Relaxed structures: Pmn21 AgCu2PS4(010) on Pm-3m SrTiO3(100)

2 cells of AgCu2PS4(010) on 6 of SrTiO3(100), with [100] along [010]; the film is strained by +2.9% and −4.8% in the plane and +0.7% along its normal. The learned potential PET-MAD placed the film on the substrate, for up to three pairs of terminations. DFT then relaxed up to 6 Å on each side of the interface, with the rest of the substrate held and the rest of the film rigid, and the same atoms of each slab alone.

The strained slab of Pmn21 AgCu2PS4(010) alone (12 Ag, 24 Cu, 12 P and 48 S atoms), relaxed in r2SCAN+rVV10:
96
Lattice="7.804 0 0 0 11.7059 0 0 0 30.24" pbc="T T F"
S 7.112 3.668 6.59
S 7.142 9.519 6.61
S 3.715 3.72 6.742
S 3.746 9.572 6.718
S 5.526 0.573 7.23
S 5.506 6.425 7.23
Cu 3.642 1.645 7.516
Cu 7.426 1.666 7.518
Cu 3.625 7.505 7.512
Cu 7.407 7.501 7.52
P 5.457 4.369 7.586
P 5.478 10.223 7.587
Ag 1.454 10.107 7.848
Ag 1.391 4.248 7.868
S 1.624 0.905 8.125
S 1.615 6.754 8.123
Ag 5.531 1.41 9.704
S 5.54 3.936 9.658
Ag 5.521 7.264 9.704
S 5.539 9.79 9.658
P 1.629 1.475 10.126
P 1.623 7.328 10.123
S 1.647 3.523 10.322
S 1.641 9.376 10.313
Cu 3.665 4.393 10.83
Cu 7.43 4.396 10.825
Cu 3.659 10.243 10.828
Cu 7.427 10.248 10.827
S 3.355 0.772 11.015
S 7.705 0.779 11.019
S 3.349 6.626 11.015
S 7.7 6.634 11.018
S 3.859 3.701 13.018
S 7.246 3.712 13.033
S 3.859 9.554 13.018
S 7.246 9.565 13.033
Cu 3.539 1.477 13.178
Cu 7.537 1.482 13.183
Cu 3.539 7.33 13.178
Cu 7.537 7.335 13.183
S 5.527 0.614 13.764
S 5.527 6.467 13.764
P 5.543 4.421 13.966
P 5.543 10.274 13.966
Ag 1.655 4.37 14.153
Ag 1.655 10.223 14.153
S 1.631 0.999 14.324
S 1.631 6.852 14.324
S 5.535 3.923 15.984
S 5.535 9.776 15.984
Ag 5.56 1.445 16.16
Ag 5.56 7.298 16.16
P 1.645 1.492 16.343
P 1.645 7.345 16.343
S 1.627 3.538 16.549
S 1.627 9.391 16.549
Cu 3.637 4.407 17.125
Cu 7.441 4.401 17.132
Cu 3.637 10.26 17.125
Cu 7.441 10.254 17.132
S 3.346 0.783 17.278
S 7.766 0.772 17.293
S 3.346 6.636 17.278
S 7.766 6.625 17.293
S 3.816 3.688 19.281
S 7.257 3.683 19.283
S 3.816 9.541 19.281
S 7.257 9.536 19.283
Cu 7.565 1.449 19.493
Cu 3.522 1.452 19.482
Cu 3.522 7.304 19.482
Cu 7.565 7.302 19.493
S 5.542 0.586 20.002
S 5.542 6.439 20.002
P 5.536 4.387 20.173
P 5.536 10.24 20.173
Ag 1.632 4.368 20.604
Ag 1.632 10.221 20.604
S 1.643 1.03 20.668
S 1.643 6.883 20.668
S 5.536 3.788 22.171
S 5.536 9.641 22.171
Ag 5.551 1.237 22.493
Ag 5.551 7.09 22.493
P 1.645 1.481 22.743
P 1.645 7.334 22.743
Cu 3.562 4.617 22.782
Cu 7.51 4.62 22.785
Cu 3.562 10.47 22.782
Cu 7.51 10.473 22.785
S 1.636 3.53 23.081
S 1.636 9.383 23.081
S 3.321 0.779 23.688
S 7.777 0.777 23.691
S 3.321 6.632 23.688
S 7.777 6.63 23.691

The interface (12 Ag, 24 Cu, 90 O, 12 P, 48 S, 30 Sr and 30 Ti atoms), relaxed in r2SCAN+rVV10:
246
Lattice="7.804 0 0 0 11.7059 0 0 0 50.4" pbc="T T F"
O 1.948 1.948 6.8
O 5.85 1.948 6.8
O 1.948 5.85 6.8
O 5.85 5.85 6.8
O 1.948 9.752 6.8
O 5.85 9.752 6.8
Sr 0.004 0.002 7.009
Sr 3.906 0.002 7.009
Sr 0.004 3.904 7.009
Sr 3.906 3.904 7.009
Sr 0.004 7.806 7.009
Sr 3.906 7.806 7.009
O 3.901 1.949 8.746
O 7.803 1.949 8.746
Ti 1.952 1.952 8.701
Ti 5.854 1.952 8.701
O 1.95 3.9 8.745
O 5.852 3.9 8.745
Ti 1.952 5.854 8.701
O 3.901 5.851 8.746
Ti 5.854 5.854 8.701
O 7.803 5.851 8.746
O 1.95 7.802 8.745
O 5.852 7.802 8.745
Ti 1.952 9.756 8.701
O 3.901 9.753 8.746
Ti 5.854 9.756 8.701
O 7.803 9.753 8.746
O 1.95 11.704 8.745
O 5.852 11.704 8.745
O 1.95 1.949 10.712
O 5.852 1.949 10.712
O 1.95 5.851 10.712
O 5.852 5.851 10.712
O 1.95 9.753 10.712
O 5.852 9.753 10.712
Sr 0.002 0.001 10.754
Sr 3.904 0.001 10.754
Sr 0.002 3.903 10.754
Sr 3.904 3.903 10.754
Sr 0.002 7.805 10.754
Sr 3.904 7.805 10.754
O 1.951 0 12.647
O 5.853 0 12.647
O 0 1.951 12.647
Ti 1.951 1.951 12.647
O 3.902 1.951 12.647
Ti 5.853 1.951 12.647
O 1.951 3.902 12.647
O 5.853 3.902 12.647
O 0 5.853 12.647
Ti 1.951 5.853 12.647
O 3.902 5.853 12.647
Ti 5.853 5.853 12.647
O 1.951 7.804 12.647
O 5.853 7.804 12.647
O 0 9.755 12.647
Ti 1.951 9.755 12.647
O 3.902 9.755 12.647
Ti 5.853 9.755 12.647
Sr 0 0 14.598
Sr 3.902 0 14.598
O 1.951 1.951 14.598
O 5.853 1.951 14.598
Sr 0 3.902 14.598
Sr 3.902 3.902 14.598
O 1.951 5.853 14.598
O 5.853 5.853 14.598
Sr 0 7.804 14.598
Sr 3.902 7.804 14.598
O 1.951 9.755 14.598
O 5.853 9.755 14.598
O 1.951 0 16.549
O 5.853 0 16.549
O 0 1.951 16.549
Ti 1.951 1.951 16.549
O 3.902 1.951 16.549
Ti 5.853 1.951 16.549
O 1.951 3.902 16.549
O 5.853 3.902 16.549
O 0 5.853 16.549
Ti 1.951 5.853 16.549
O 3.902 5.853 16.549
Ti 5.853 5.853 16.549
O 1.951 7.804 16.549
O 5.853 7.804 16.549
O 0 9.755 16.549
Ti 1.951 9.755 16.549
O 3.902 9.755 16.549
Ti 5.853 9.755 16.549
Sr 0 0 18.5
Sr 3.902 0 18.5
O 1.951 1.951 18.5
O 5.853 1.951 18.5
Sr 0 3.902 18.5
Sr 3.902 3.902 18.5
O 1.951 5.853 18.5
O 5.853 5.853 18.5
Sr 0 7.804 18.5
Sr 3.902 7.804 18.5
O 1.951 9.755 18.5
O 5.853 9.755 18.5
O 0.009 1.953 20.323
Ti 1.906 1.964 20.409
Ti 5.836 1.965 20.409
O 0.013 5.841 20.439
Ti 1.92 5.889 20.438
Ti 5.831 5.892 20.439
O 1.966 7.802 20.391
O 5.875 7.801 20.381
Ti 1.917 9.749 20.44
Ti 5.829 9.747 20.443
O 0.015 9.761 20.435
O 3.913 1.95 20.488
O 1.973 3.911 20.47
O 5.856 3.913 20.468
O 3.915 5.863 20.473
O 3.916 9.742 20.475
O 1.973 11.692 20.453
O 5.858 11.69 20.455
O 1.785 1.921 22.342
O 6.041 1.926 22.333
Sr 3.87 3.95 22.418
Sr 7.782 3.954 22.419
O 1.933 5.984 22.431
O 5.91 5.993 22.426
O 1.932 9.646 22.423
O 5.922 9.632 22.415
Sr 3.867 11.701 22.409
Sr 7.777 11.679 22.43
Sr 3.865 7.818 22.525
Sr 7.783 7.825 22.588
O 3.947 1.978 24.07
Ti 5.79 1.987 24.136
O 1.972 3.872 24.112
O 5.897 3.877 24.099
O 2.01 0.019 24.173
O 5.857 0.012 24.151
Ti 1.85 1.979 24.165
O 3.949 9.742 24.239
Ti 1.871 5.815 24.307
O 3.952 5.841 24.27
Ti 5.771 5.825 24.296
Ti 1.882 9.868 24.306
Ti 5.764 9.862 24.293
O 0.052 5.794 24.396
O 0.054 9.803 24.387
O 0.04 1.934 24.469
O 1.969 7.774 24.577
O 5.939 7.773 24.586
Cu 2.017 7.989 26.524
Cu 5.964 7.986 26.539
S 5.666 4.71 26.835
S 2.254 4.718 26.852
S 2.224 10.27 26.915
S 5.707 10.279 26.901
S 3.958 1.428 27.053
Cu 2.133 2.568 27.419
Cu 5.79 2.559 27.405
S 3.978 7.416 27.558
P 3.965 11.084 27.592
P 3.965 5.406 27.767
S 0.077 7.836 27.835
Ag 0.063 11.222 27.766
S 0.059 1.964 28.023
Ag 0.043 5.377 27.974
Ag 3.966 2.271 29.55
S 3.97 10.875 29.671
S 3.971 4.777 29.75
P 0.062 8.283 29.891
Ag 3.96 8.379 29.907
P 0.06 2.443 30.063
S 0.065 10.326 30.19
S 0.066 4.478 30.324
Cu 2.073 5.382 30.787
Cu 5.865 5.383 30.796
Cu 2.032 11.189 30.79
Cu 5.905 11.188 30.799
S 1.782 1.727 30.934
S 6.145 1.729 30.94
S 1.754 7.593 30.901
S 6.172 7.598 30.901
S 2.286 4.639 32.953
S 5.673 4.649 32.968
S 2.286 10.492 32.953
S 5.673 10.502 32.968
Cu 1.966 2.414 33.112
Cu 5.965 2.42 33.118
Cu 1.966 8.267 33.112
Cu 5.965 8.273 33.118
S 3.954 1.551 33.698
S 3.954 7.404 33.698
P 3.97 5.358 33.901
P 3.97 11.211 33.901
Ag 0.083 5.308 34.088
Ag 0.083 11.161 34.088
S 0.058 1.937 34.259
S 0.058 7.789 34.259
S 3.962 4.861 35.919
S 3.962 10.714 35.919
Ag 3.987 2.382 36.094
Ag 3.987 8.235 36.094
P 0.072 2.429 36.278
P 0.072 8.282 36.278
S 0.054 4.475 36.483
S 0.054 10.328 36.483
Cu 2.064 5.344 37.06
Cu 5.868 5.338 37.067
Cu 2.064 11.197 37.06
Cu 5.868 11.191 37.067
S 1.773 1.721 37.212
S 6.192 1.709 37.227
S 1.773 7.574 37.212
S 6.192 7.562 37.227
S 2.243 4.626 39.216
S 5.684 4.62 39.217
S 2.243 10.479 39.216
S 5.684 10.473 39.217
Cu 1.949 2.389 39.417
Cu 5.992 2.387 39.427
Cu 1.949 8.242 39.417
Cu 5.992 8.24 39.427
S 3.969 1.523 39.937
S 3.969 7.376 39.937
P 3.963 5.325 40.107
P 3.963 11.178 40.107
Ag 0.059 5.305 40.539
Ag 0.059 11.158 40.539
S 0.07 1.967 40.603
S 0.07 7.82 40.603
S 3.963 4.726 42.106
S 3.963 10.579 42.106
Ag 3.978 2.174 42.428
Ag 3.978 8.027 42.428
P 0.072 2.418 42.678
Cu 1.989 5.554 42.716
Cu 5.936 5.558 42.719
P 0.072 8.271 42.678
Cu 1.989 11.407 42.716
Cu 5.936 11.411 42.719
S 0.063 4.467 43.015
S 0.063 10.32 43.015
S 1.748 1.717 43.623
S 6.204 1.715 43.626
S 1.748 7.569 43.623
S 6.204 7.568 43.626
